Relaxed structures: I4/mmm Hf3Te2(001) on Fm-3m ZrO2(111)

5 cells of Hf3Te2(001) on 6 of ZrO2(111), with [010] along [10-1]; the film is strained by +1.5% and −2.4% in the plane and +0.5% along its normal. The learned potential PET-MAD placed the film on the substrate, for up to three pairs of terminations. DFT then relaxed up to 6 Å on each side of the interface, with the rest of the substrate held and the rest of the film rigid, and the same atoms of each slab alone.

The interface (30 Hf, 84 O, 20 Te and 42 Zr atoms), relaxed in r2SCAN+rVV10:
176
Lattice="3.5926 0 0 0 18.6677 0 0 0 50.4" pbc="T T F"
O 0.003 2.074 6.589
O 1.799 5.186 6.589
O 0.003 8.297 6.589
O 1.799 11.408 6.589
O 0.003 14.52 6.589
O 1.799 17.631 6.589
Zr 1.795 3.103 7.383
Zr 3.591 6.214 7.383
Zr 1.795 9.326 7.383
Zr 3.591 12.437 7.383
Zr 1.795 15.548 7.383
Zr 3.591 18.66 7.383
O 1.798 1.035 8.123
O 0.002 4.146 8.123
O 1.798 7.258 8.123
O 0.002 10.369 8.123
O 1.798 13.48 8.123
O 0.002 16.591 8.123
O 1.797 3.109 9.531
O 0.001 6.221 9.531
O 1.797 9.332 9.531
O 0.001 12.443 9.531
O 1.797 15.554 9.531
O 0.001 18.666 9.531
Zr 1.792 1.035 10.277
Zr 3.588 4.146 10.277
Zr 1.792 7.257 10.277
Zr 3.588 10.369 10.277
Zr 1.792 13.48 10.277
Zr 3.588 16.591 10.277
O 0.001 2.072 11.005
O 1.797 5.184 11.005
O 0.001 8.295 11.005
O 1.797 11.406 11.005
O 0.001 14.518 11.005
O 1.797 17.629 11.005
O 1.796 1.037 12.475
O 0 4.148 12.475
O 1.796 7.26 12.475
O 0 10.371 12.475
O 1.796 13.482 12.475
O 0 16.593 12.475
Zr 0 2.074 13.209
Zr 1.796 5.186 13.209
Zr 0 8.297 13.209
Zr 1.796 11.408 13.209
Zr 0 14.519 13.209
Zr 1.796 17.631 13.209
O 0 0 13.942
O 1.796 3.111 13.942
O 0 6.223 13.942
O 1.796 9.334 13.942
O 0 12.445 13.942
O 1.796 15.556 13.942
O 0 2.074 15.409
O 1.796 5.186 15.409
O 0 8.297 15.409
O 1.796 11.408 15.409
O 0 14.519 15.409
O 1.796 17.631 15.409
Zr 0 0 16.142
Zr 1.796 3.111 16.142
Zr 0 6.223 16.142
Zr 1.796 9.334 16.142
Zr 0 12.445 16.142
Zr 1.796 15.556 16.142
O 1.796 1.037 16.875
O 0 4.148 16.875
O 1.796 7.26 16.875
O 0 10.371 16.875
O 1.796 13.482 16.875
O 0 16.593 16.875
O 0 0 18.342
O 1.796 3.111 18.342
O 0 6.223 18.342
O 1.796 9.334 18.342
O 0 12.445 18.342
O 1.796 15.556 18.342
Zr 1.796 1.037 19.075
Zr 0 4.148 19.075
Zr 1.796 7.26 19.075
Zr 0 10.371 19.075
Zr 1.796 13.482 19.075
Zr 0 16.593 19.075
O 0 2.074 19.809
O 1.796 5.186 19.809
O 0 8.297 19.809
O 1.796 11.408 19.809
O 0 14.519 19.809
O 1.796 17.631 19.809
O 1.796 1.069 21.307
O 0 4.112 21.258
O 1.796 7.307 21.308
O 0 10.341 21.262
O 1.796 13.526 21.316
O 0 16.555 21.266
Zr 0 2.084 22
Zr 1.796 5.181 22.018
Zr 0 8.316 22.001
Zr 1.797 11.409 22.033
Zr 0 14.537 22.011
Zr 1.796 17.629 22.034
O 3.592 6.169 22.703
O 0 12.389 22.73
O 3.592 18.61 22.722
O 1.797 3.164 22.79
O 1.797 9.404 22.808
O 1.796 15.619 22.819
O 0.001 2.007 24.117
O 0.001 8.222 24.113
O 0 14.447 24.136
O 1.796 5.275 24.194
O 1.797 11.511 24.237
O 1.796 17.738 24.228
Zr 3.59 0.031 24.895
Zr 1.797 3.091 24.913
Zr 3.591 6.244 24.859
Zr 1.798 9.305 24.932
Zr 0 12.474 24.898
Zr 1.796 15.538 24.946
O 0 4.098 25.612
O 0.001 10.283 25.637
O 3.592 16.543 25.641
O 1.798 1.149 25.743
O 1.799 7.33 25.726
O 1.797 13.582 25.769
Te 0.015 0.341 28.711
Te 0.015 7.83 28.733
Te 0.015 11.558 28.723
Te 0.016 15.289 28.745
Te 0.016 4.085 28.767
Hf 1.812 2.206 30.055
Hf 1.812 5.962 30.067
Hf 1.812 9.694 30.053
Hf 1.812 13.422 30.057
Hf 1.812 17.154 30.057
Hf 0.015 0.347 31.767
Hf 0.016 4.081 31.78
Hf 0.015 7.83 31.773
Hf 0.016 11.561 31.769
Hf 0.016 15.286 31.775
Hf 1.812 2.22 33.494
Hf 1.812 5.954 33.494
Hf 1.812 9.688 33.494
Hf 1.812 13.421 33.494
Hf 1.812 17.155 33.494
Te 0.016 0.354 34.815
Te 0.016 4.087 34.815
Te 0.016 7.821 34.815
Te 0.016 11.554 34.815
Te 0.016 15.288 34.815
Te 1.812 2.22 37.913
Te 1.812 5.954 37.913
Te 1.812 9.688 37.913
Te 1.812 13.421 37.913
Te 1.812 17.155 37.913
Hf 0.016 0.354 39.234
Hf 0.016 4.087 39.234
Hf 0.016 7.821 39.234
Hf 0.016 11.554 39.234
Hf 0.016 15.288 39.234
Hf 1.813 2.219 40.94
Hf 1.813 5.952 40.94
Hf 1.813 9.686 40.94
Hf 1.813 13.42 40.94
Hf 1.813 17.153 40.94
Hf 0.017 0.351 42.63
Hf 0.017 4.085 42.63
Hf 0.017 7.819 42.63
Hf 0.017 11.552 42.63
Hf 0.017 15.286 42.63
Te 1.816 2.218 43.956
Te 1.816 5.952 43.956
Te 1.816 9.685 43.956
Te 1.816 13.419 43.956
Te 1.816 17.152 43.956

The strained slab of I4/mmm Hf3Te2(001) alone (30 Hf and 20 Te atoms), relaxed in r2SCAN+rVV10:
50
Lattice="3.5926 0 0 0 18.6677 0 0 0 28.8" pbc="T T F"
Te 0.017 0.355 6.769
Te 0.017 4.088 6.769
Te 0.017 7.822 6.769
Te 0.017 11.555 6.769
Te 0.017 15.289 6.769
Hf 1.813 2.221 8.094
Hf 1.813 5.955 8.094
Hf 1.813 9.689 8.094
Hf 1.813 13.422 8.094
Hf 1.813 17.156 8.094
Hf 0.016 0.355 9.808
Hf 0.016 4.088 9.808
Hf 0.016 7.822 9.808
Hf 0.016 11.555 9.808
Hf 0.016 15.289 9.808
Hf 1.812 2.222 11.53
Hf 1.812 5.955 11.53
Hf 1.812 9.689 11.53
Hf 1.812 13.422 11.53
Hf 1.812 17.156 11.53
Te 0.016 0.355 12.851
Te 0.016 4.089 12.851
Te 0.016 7.822 12.851
Te 0.016 11.556 12.851
Te 0.016 15.289 12.851
Te 1.812 2.222 15.949
Te 1.812 5.955 15.949
Te 1.812 9.689 15.949
Te 1.812 13.422 15.949
Te 1.812 17.156 15.949
Hf 0.016 0.355 17.27
Hf 0.016 4.089 17.27
Hf 0.016 7.822 17.27
Hf 0.016 11.556 17.27
Hf 0.016 15.289 17.27
Hf 1.813 2.22 18.976
Hf 1.813 5.954 18.976
Hf 1.813 9.688 18.976
Hf 1.813 13.421 18.976
Hf 1.813 17.155 18.976
Hf 0.018 0.353 20.666
Hf 0.018 4.086 20.666
Hf 0.018 7.82 20.666
Hf 0.018 11.553 20.666
Hf 0.018 15.287 20.666
Te 1.817 2.22 21.993
Te 1.817 5.953 21.993
Te 1.817 9.687 21.993
Te 1.817 13.42 21.993
Te 1.817 17.154 21.993
